Relaxed crystal structures

MgTi3O4 (Fm-3m), relaxed in r2SCAN+U:
{"group": "Fm-3m", "cell": {"a": 9.374}, "sites": [["Mg", "4a", 0, 0, 0], ["Mg", "4b", 0.5, 0.5, 0.5], ["Ti", "24d", 0, 0.25, 0.25], ["O", "32f", 0.1412, 0.1412, 0.1412]]}

MgTi3O4 (P-31m), relaxed in r2SCAN+U:
{"group": "P-31m", "cell": {"a": 5.228, "c": 7.252}, "sites": [["Mg", "2c", "1/3", "2/3", 0], ["Ti", "6k", 0.6956, 0, 0.3355], ["O", "2d", "1/3", "2/3", 0.5], ["O", "6k", 0.3533, 0, 0.1753]]}

MgTi3O4 (P-1), relaxed in r2SCAN+U:
{"group": "P-1", "cell": {"a": 5.203, "b": 5.204, "c": 6.681, "alpha": 98.21, "beta": 104.82, "gamma": 79.77}, "sites": [["Mg", "2i", 0.7134, 0.457, 0.3984], ["Ti", "2i", 0.047, 0.1041, 0.7279], ["Ti", "2i", 0.6361, 0.2087, 0.9334], ["Ti", "2i", 0.1647, 0.2958, 0.1592], ["O", "2i", 0.5609, 0.1163, 0.2087], ["O", "2i", 0.0839, 0.2346, 0.4367], ["O", "2i", 0.6725, 0.3597, 0.674], ["O", "2i", 0.221, 0.4461, 0.8853]]}

MgTi3O4 (C2/m), relaxed in r2SCAN+U:
{"group": "C2/m", "cell": {"a": 15.193, "b": 4.176, "c": 9.399, "beta": 119.74}, "sites": [["Mg", "2d", 0, 0.5, 0.5], ["Mg", "4i", 0.8669, 0, 0.2808], ["Ti", "2a", 0, 0, 0], ["Ti", "4i", 0.6363, 0, 0.2033], ["Ti", "4i", 0.2733, 0, 0.4054], ["Ti", "4i", 0.0716, 0, 0.336], ["Ti", "4i", 0.2074, 0, 0.0711], ["O", "2b", 0, 0.5, 0], ["O", "2c", 0, 0, 0.5], ["O", "4i", 0.7854, 0, 0.4282], ["O", "4i", 0.5811, 0, 0.3676], ["O", "4i", 0.7231, 0, 0.0868], ["O", "4i", 0.9314, 0, 0.1381], ["O", "4i", 0.3547, 0, 0.2919]]}

MgTi3O4 (Cm), relaxed in r2SCAN+U:
{"group": "Cm", "cell": {"a": 9.488, "b": 4.179, "c": 21.68, "beta": 91.55}, "sites": [["Mg", "2a", 0.37, 0, 0.6957], ["Mg", "2a", 0.6715, 0, 0.735], ["Mg", "2a", 0.9846, 0, 0.7753], ["Mg", "2a", 0.294, 0, 0.8269], ["Mg", "2a", 0.5986, 0, 0.8665], ["Ti", "2a", 0.5083, 0, 0.0084], ["Ti", "2a", 0.1834, 0, 0.9647], ["Ti", "2a", 0.8363, 0, 0.05], ["Ti", "2a", 0.1116, 0, 0.0909], ["Ti", "2a", 0.9066, 0, 0.9234], ["Ti", "2a", 0.335, 0, 0.2637], ["Ti", "2a", 1.0087, 0, 0.221], ["Ti", "2a", 0.6626, 0, 0.3086], ["Ti", "2a", 0.9417, 0, 0.351], ["Ti", "2a", 0.7319, 0, 0.1803], ["Ti", "2a", 0.1632, 0, 0.5242], ["Ti", "2a", 0.8371, 0, 0.4794], ["Ti", "2a", 0.4909, 0, 0.5688], ["Ti", "2a", 0.7615, 0, 0.6077], ["Ti", "2a", 0.5552, 0, 0.4368], ["O", "2a", 0.3057, 0, 0.0452], ["O", "2a", 0.7055, 0, 0.9612], ["O", "2a", 0.4029, 0, 0.9172], ["O", "2a", 0.6301, 0, 0.09], ["O", "2a", 0.9223, 0, 0.1351], ["O", "2a", 0.132, 0, 0.3033], ["O", "2a", 0.5397, 0, 0.2256], ["O", "2a", 0.2149, 0, 0.1802], ["O", "2a", 0.4535, 0, 0.3478], ["O", "2a", 0.7489, 0, 0.3938], ["O", "2a", 0.9588, 0, 0.5613], ["O", "2a", 0.3641, 0, 0.4844], ["O", "2a", 0.0448, 0, 0.4399], ["O", "2a", 0.2848, 0, 0.607], ["O", "2a", 0.5746, 0, 0.6508], ["O", "2a", 0.8595, 0, 0.6976], ["O", "2a", 0.1859, 0, 0.7486], ["O", "2a", 0.4872, 0, 0.7848], ["O", "2a", 0.7975, 0, 0.8347], ["O", "2a", 0.0965, 0, 0.876]]}

TiO (R-3), relaxed in r2SCAN+U:
{"group": "R-3", "cell": {"a": 8.053, "c": 7.141}, "sites": [["Ti", "18f", 0.1732, 0.227, 0.1642], ["O", "18f", 0.2494, 0.0521, 0.328]]}

MgTi3O4 (P-1), relaxed in r2SCAN+U:
{"group": "P-1", "cell": {"a": 5.184, "b": 15.676, "c": 6.69, "alpha": 97.77, "beta": 105.59, "gamma": 80.17}, "sites": [["Mg", "2i", 0.5994, 0.4087, 0.9483], ["Mg", "2i", 0.1669, 0.4425, 0.1623], ["Mg", "2i", 0.7212, 0.4858, 0.3888], ["Ti", "2i", 0.0466, 0.03, 0.728], ["Ti", "2i", 0.6302, 0.0733, 0.9377], ["Ti", "2i", 0.1724, 0.1024, 0.1576], ["Ti", "2i", 0.9342, 0.2936, 0.2773], ["Ti", "2i", 0.5313, 0.3269, 0.4873], ["Ti", "2i", 0.0513, 0.3612, 0.7158], ["Ti", "2i", 0.8349, 0.2286, 0.824], ["Ti", "2i", 0.2441, 0.1894, 0.6175], ["Ti", "2i", 0.712, 0.154, 0.3976], ["O", "2i", 0.5564, 0.0377, 0.2111], ["O", "2i", 0.0963, 0.0789, 0.4414], ["O", "2i", 0.6688, 0.1181, 0.6697], ["O", "2i", 0.4535, 0.2987, 0.7648], ["O", "2i", 0.9746, 0.34, 0.9923], ["O", "2i", 0.5626, 0.3793, 0.2283], ["O", "2i", 0.3212, 0.2198, 0.3437], ["O", "2i", 0.7934, 0.1818, 0.1098], ["O", "2i", 0.2049, 0.1439, 0.8847], ["O", "2i", 0.1084, 0.4084, 0.4405], ["O", "2i", 0.6681, 0.445, 0.6651], ["O", "2i", 0.2219, 0.4801, 0.8887]]}

MgTi3O4 (C2/m), relaxed in r2SCAN+U:
{"group": "C2/m", "cell": {"a": 27.029, "b": 4.218, "c": 6.023, "beta": 96.39}, "sites": [["Mg", "2a", 0, 0, 0], ["Mg", "2c", 0, 0, 0.5], ["Mg", "4i", 0.5524, 0, 0.7759], ["Ti", "4i", 0.5628, 0, 0.2808], ["Ti", "4i", 0.6676, 0, 0.8324], ["Ti", "4i", 0.215, 0, 0.0996], ["Ti", "4i", 0.1171, 0, 0.5669], ["Ti", "4i", 0.2198, 0, 0.6169], ["Ti", "4i", 0.1159, 0, 0.0523], ["O", "2b", 0, 0.5, 0], ["O", "2d", 0, 0.5, 0.5], ["O", "4i", 0.0547, 0, 0.2787], ["O", "4i", 0.0537, 0, 0.777], ["O", "4i", 0.1663, 0, 0.3346], ["O", "4i", 0.7239, 0, 0.0963], ["O", "4i", 0.7253, 0, 0.6274], ["O", "4i", 0.6091, 0, 0.5776], ["O", "4i", 0.6088, 0, 0.0319]]}

MgTi3O4 (P-1), relaxed in r2SCAN+U:
{"group": "P-1", "cell": {"a": 5.198, "b": 20.872, "c": 6.694, "alpha": 97.58, "beta": 105.88, "gamma": 80.5}, "sites": [["Mg", "2i", 0.5405, 0.4042, 0.7262], ["Mg", "2i", 0.1091, 0.4292, 0.9409], ["Mg", "2i", 0.6659, 0.4612, 0.1654], ["Mg", "2i", 0.2199, 0.4866, 0.3871], ["Ti", "2i", 0.9954, 0.1206, 0.5059], ["Ti", "2i", 0.5758, 0.1526, 0.7178], ["Ti", "2i", 0.116, 0.1736, 0.9388], ["Ti", "2i", 0.8956, 0.0751, 0.0507], ["Ti", "2i", 0.307, 0.0434, 0.8419], ["Ti", "2i", 0.7696, 0.0202, 0.6174], ["Ti", "2i", 0.8821, 0.3172, 0.059], ["Ti", "2i", 0.4672, 0.3444, 0.2678], ["Ti", "2i", 0.9903, 0.3677, 0.4906], ["Ti", "2i", 0.7833, 0.2695, 0.6105], ["Ti", "2i", 0.2018, 0.238, 0.4006], ["Ti", "2i", 0.662, 0.2169, 0.1757], ["O", "2i", 0.5086, 0.1258, 0.9874], ["O", "2i", 0.0408, 0.1558, 0.2231], ["O", "2i", 0.6223, 0.1867, 0.4543], ["O", "2i", 0.381, 0.0693, 0.5678], ["O", "2i", 0.8497, 0.0389, 0.3328], ["O", "2i", 0.2675, 0.0087, 0.1049], ["O", "2i", 0.3925, 0.3227, 0.5415], ["O", "2i", 0.9156, 0.3517, 0.7723], ["O", "2i", 0.5068, 0.3809, 0.0081], ["O", "2i", 0.2661, 0.2638, 0.1243], ["O", "2i", 0.7382, 0.2344, 0.889], ["O", "2i", 0.158, 0.2054, 0.6659], ["O", "2i", 0.0531, 0.4041, 0.2203], ["O", "2i", 0.6083, 0.4322, 0.4432], ["O", "2i", 0.1654, 0.4589, 0.6669], ["O", "2i", 0.7232, 0.4865, 0.8883]]}

MgTi3O4 (R-3), relaxed in r2SCAN+U:
{"group": "R-3", "cell": {"a": 5.228, "c": 22.035}, "sites": [["Mg", "6c", 0, 0, 0.1693], ["Ti", "18f", 0.3072, -0.0113, 0.054], ["O", "6c", 0, 0, 0.3321], ["O", "18f", 0.6886, 0.0212, 0.1082]]}

MgTi3O4 (Pnma), relaxed in r2SCAN+U:
{"group": "Pnma", "cell": {"a": 7.494, "b": 2.865, "c": 15.432}, "sites": [["Mg", "4c", 0.1769, 0.25, 0.0182], ["Ti", "4c", 0.2988, 0.25, 0.6981], ["Ti", "4c", 0.3841, 0.25, 0.3405], ["Ti", "4c", 0.4472, 0.25, 0.8738], ["O", "4c", 0.047, 0.25, 0.7518], ["O", "4c", 0.1957, 0.25, 0.4439], ["O", "4c", 0.3505, 0.25, 0.1178], ["O", "4c", 0.4752, 0.25, 0.5822]]}
